Relaxed surfaces of SrCa2P2 (P-3m1)

Miller indices refer to the conventional cell with roughly a = 4.7 Å, c = 7.5 Å. A slab's termination, or an adsorbate's site, needn't be the most stable one. Unless it was free, the lattice is the bulk crystal's, which may come from another functional.

A (0001) slab (4 Ca, 4 P and 2 Sr atoms), relaxed in r2SCAN:
10
Lattice="4.6996 0 0 -2.3498 4.07 0 0 0 28.1898" pbc="T T F"
Ca 2.35 1.357 7.705
P 0 2.713 8.503
Sr 0 0 10.353
P 2.35 1.357 12.191
Ca 0 2.713 12.997
Ca 2.35 1.357 15.193
P 0 2.713 15.999
Sr 0 0 17.837
P 2.35 1.357 19.687
Ca 0 2.713 20.485

A (10-11) slab (8 Ca, 8 P and 4 Sr atoms), relaxed in r2SCAN:
20
Lattice="4.6996 0 0 2.3498 8.5251 0 0 0 28.3671" pbc="T T F"
Ca 2.35 1.766 7.775
P 4.7 0.379 8.483
Sr 4.7 6.49 8.895
P 2.35 4.316 9.127
Ca 4.7 2.98 9.976
Ca 2.35 8.286 11.259
P 4.7 6.912 12.062
Sr 2.35 4.635 12.39
P 4.7 2.37 12.74
Ca 2.35 1.018 13.528
Ca 4.7 6.317 14.839
P 2.35 4.965 15.627
Sr 4.7 2.7 15.977
P 2.35 0.423 16.305
Ca 2.35 7.574 17.108
Ca 2.35 4.355 18.391
P 4.7 3.019 19.24
Sr 2.35 0.845 19.472
P 2.35 6.956 19.884
Ca 4.7 5.569 20.592

A (10-12) slab (24 Ca, 24 P and 12 Sr atoms), relaxed in r2SCAN:
60
Lattice="9.3992 0 0 0 11.0621 0 0 0 31.9361" pbc="T T F"
Sr 0 0.706 7.91
Ca 0 4.392 7.916
Ca 4.7 3.798 7.999
P 2.17 2.633 8.196
P 7.229 2.633 8.196
P 4.7 5.836 10.047
P 0 6.069 10.177
Ca 2.528 0.892 10.465
Ca 6.871 0.892 10.465
Ca 2.288 4.401 10.474
Ca 7.111 4.401 10.474
Sr 2.456 8.005 10.528
Sr 6.943 8.005 10.528
P 0 10.426 10.64
P 4.7 10.262 11.009
P 2.36 2.812 12.806
P 7.039 2.812 12.806
Ca 0 1.282 12.952
Ca 4.7 1.244 13.176
Sr 4.7 5.032 13.24
Ca 0 8.857 13.157
Sr 0 5.079 13.295
Ca 4.7 8.825 13.41
P 2.326 7.308 13.653
P 7.073 7.308 13.653
P 0 10.89 15.409
P 4.7 10.864 15.586
Ca 2.317 9.344 15.828
Ca 7.082 9.344 15.828
Sr 2.296 2.078 15.968
Sr 7.103 2.078 15.968
Ca 2.317 5.874 16.108
Ca 7.082 5.874 16.108
P 4.7 4.353 16.35
P 0 4.328 16.527
P 2.326 7.91 18.284
P 7.073 7.91 18.284
Ca 4.7 6.392 18.526
Sr 0 10.139 18.641
Sr 4.7 10.185 18.696
Ca 4.7 2.912 18.76
Ca 0 6.36 18.779
Ca 0 2.873 18.984
P 2.36 1.344 19.13
P 7.039 1.344 19.13
P 4.7 4.955 20.927
P 0 4.791 21.296
Sr 2.456 7.212 21.408
Sr 6.943 7.212 21.408
Ca 2.528 3.263 21.471
Ca 6.871 3.263 21.471
Ca 2.288 10.816 21.462
Ca 7.111 10.816 21.462
P 0 9.149 21.76
P 4.7 9.382 21.889
P 2.17 1.522 23.74
P 7.229 1.522 23.74
Ca 4.7 0.358 23.937
Sr 0 3.45 24.026
Ca 0 10.826 24.02

A (01-11) slab (16 Ca, 16 P and 8 Sr atoms), relaxed in r2SCAN with the first 14 atoms held:
40
Lattice="4.6996 0 0 0 17.0502 0 0 0 29.8504" pbc="T T F"
P 2.35 4.854 12.855
P 0 13.379 12.855
P 0 0.975 13.419
P 2.35 9.5 13.419
Sr 0 3.886 14.925
Ca 2.35 6.862 14.852
Sr 2.35 12.411 14.925
Ca 0 15.387 14.852
Ca 2.35 0.91 14.998
Ca 0 9.435 14.998
P 0 6.797 16.431
P 2.35 15.322 16.431
P 2.35 2.918 16.995
P 0 11.443 16.995
Ca 2.35 1.159 8.404
Sr 2.35 8.945 8.419
Ca 0 13.459 8.891
P 2.35 11.686 9.377
P 2.35 15.628 9.486
P 0 2.219 9.582
P 0 7.659 9.854
Ca 0 4.85 10.875
Ca 0 16.533 10.888
Sr 0 10.571 11.392
Ca 2.35 7.445 11.541
Ca 2.35 13.641 11.451
Sr 2.35 2.116 11.72
Sr 0 14.181 18.13
Ca 0 8.853 18.309
Ca 0 2.656 18.399
Sr 2.35 5.726 18.459
Ca 2.35 11.447 18.976
Ca 2.35 16.814 18.962
P 2.35 8.639 19.996
P 2.35 14.078 20.269
P 0 0.669 20.365
P 0 4.612 20.474
Ca 2.35 2.838 20.959
Sr 0 7.352 21.432
Ca 0 15.138 21.447
